Relaxed crystal structures

Al8SiO14 (Pmc21), relaxed in r2SCAN:
{"group": "Pmc2_1", "cell": {"a": 2.938, "b": 7.688, "c": 22.99}, "sites": [["Al", "2a", 0, -0.003, 0], ["Al", "2a", 0, 0.0632, 0.1306], ["Al", "2a", 0, 0.1047, 0.7964], ["Al", "2a", 0, 0.4414, 0.6987], ["Al", "2a", 0, 0.4845, 0.825], ["Al", "2b", 0.5, 0.2684, 0.5858], ["Al", "2b", 0.5, 0.2302, 0.2442], ["Al", "2b", 0.5, 0.2459, 0.9108], ["Si", "2a", 0, 0.3737, 0.0292], ["O", "2a", 0, 0.1611, 0.8708], ["O", "2a", 0, 0.1587, 0.1964], ["O", "2a", 0, 0.2028, 0.5352], ["O", "2a", 0, 0.1802, 0.0597], ["O", "2a", 0, 0.3202, 0.7657], ["O", "2a", 0, 0.3447, 0.6295], ["O", "2a", 0, 0.3165, 0.2896], ["O", "2a", 0, 0.3426, 0.9605], ["O", "2b", 0.5, 0.0059, 0.2797], ["O", "2b", 0.5, 0.0523, 0.6199], ["O", "2b", 0.5, 0.0488, 0.964], ["O", "2b", 0.5, 0.4492, 0.8653], ["O", "2b", 0.5, 0.4409, 0.2008], ["O", "2b", 0.5, 0.4699, 0.0471]]}

Al10Si2O19 (Pm), relaxed in r2SCAN:
{"group": "Pm", "cell": {"a": 7.446, "b": 2.896, "c": 16.071, "beta": 90.77}, "sites": [["Al", "1a", 0, 0, 0], ["Al", "1a", 0.0021, 0, 0.4744], ["Al", "1a", 0.0975, 0, 0.2963], ["Al", "1a", 0.1961, 0, 0.7312], ["Al", "1a", 0.5888, 0, 0.0204], ["Al", "1a", 0.6997, 0, 0.3159], ["Al", "1b", 0.3169, 0.5, 0.8974], ["Al", "1b", 0.3697, 0.5, 0.4115], ["Al", "1b", 0.8456, 0.5, 0.1585], ["Al", "1b", 0.8623, 0.5, 0.6374], ["Si", "1a", 0.4932, 0, 0.5828], ["Si", "1a", 0.693, 0, 0.8464], ["O", "1a", 0.1811, 0, 0.9324], ["O", "1a", 0.2323, 0, 0.4566], ["O", "1a", 0.347, 0, 0.6514], ["O", "1a", 0.4783, 0, 0.858], ["O", "1a", 0.5186, 0, 0.3842], ["O", "1a", 0.6947, 0, 0.6243], ["O", "1a", 0.7127, 0, 0.1102], ["O", "1a", 0.78, 0, 0.9413], ["O", "1a", 0.9135, 0, 0.3719], ["O", "1a", 0.986, 0, 0.6801], ["O", "1a", 0.9796, 0, 0.2033], ["O", "1b", 0.213, 0.5, 0.7909], ["O", "1b", 0.2241, 0.5, 0.3146], ["O", "1b", 0.469, 0.5, 0.9965], ["O", "1b", 0.4888, 0.5, 0.5296], ["O", "1b", 0.6991, 0.5, 0.2562], ["O", "1b", 0.7496, 0.5, 0.8023], ["O", "1b", 0.9376, 0.5, 0.5295], ["O", "1b", 0.9916, 0.5, 0.0575]]}

Al4SiO8 (C2/m), relaxed in r2SCAN:
{"group": "C2/m", "cell": {"a": 11.779, "b": 2.854, "c": 9.036, "beta": 125.56}, "sites": [["Al", "4i", 0.2415, 0, 0.6399], ["Al", "4i", 0.4611, 0, 0.2804], ["Si", "2a", 0, 0, 0], ["O", "4i", 0.1116, 0, 0.6974], ["O", "4i", 0.1577, 0, 0.2116], ["O", "4i", 0.3558, 0, 0.5391], ["O", "4i", 0.4427, 0, 0.0728]]}

SiO2 (C2/c), relaxed in r2SCAN:
{"group": "C2/c", "cell": {"a": 13.786, "b": 4.867, "c": 8.708, "beta": 128.84}, "sites": [["Si", "4e", 0, 0.0317, 0.25], ["Si", "8f", 0.1666, 0.2518, 0.1533], ["O", "8f", 0.0638, 0.2249, 0.1853], ["O", "8f", 0.1059, 0.1607, 0.9315], ["O", "8f", 0.2121, 0.4331, 0.6867]]}
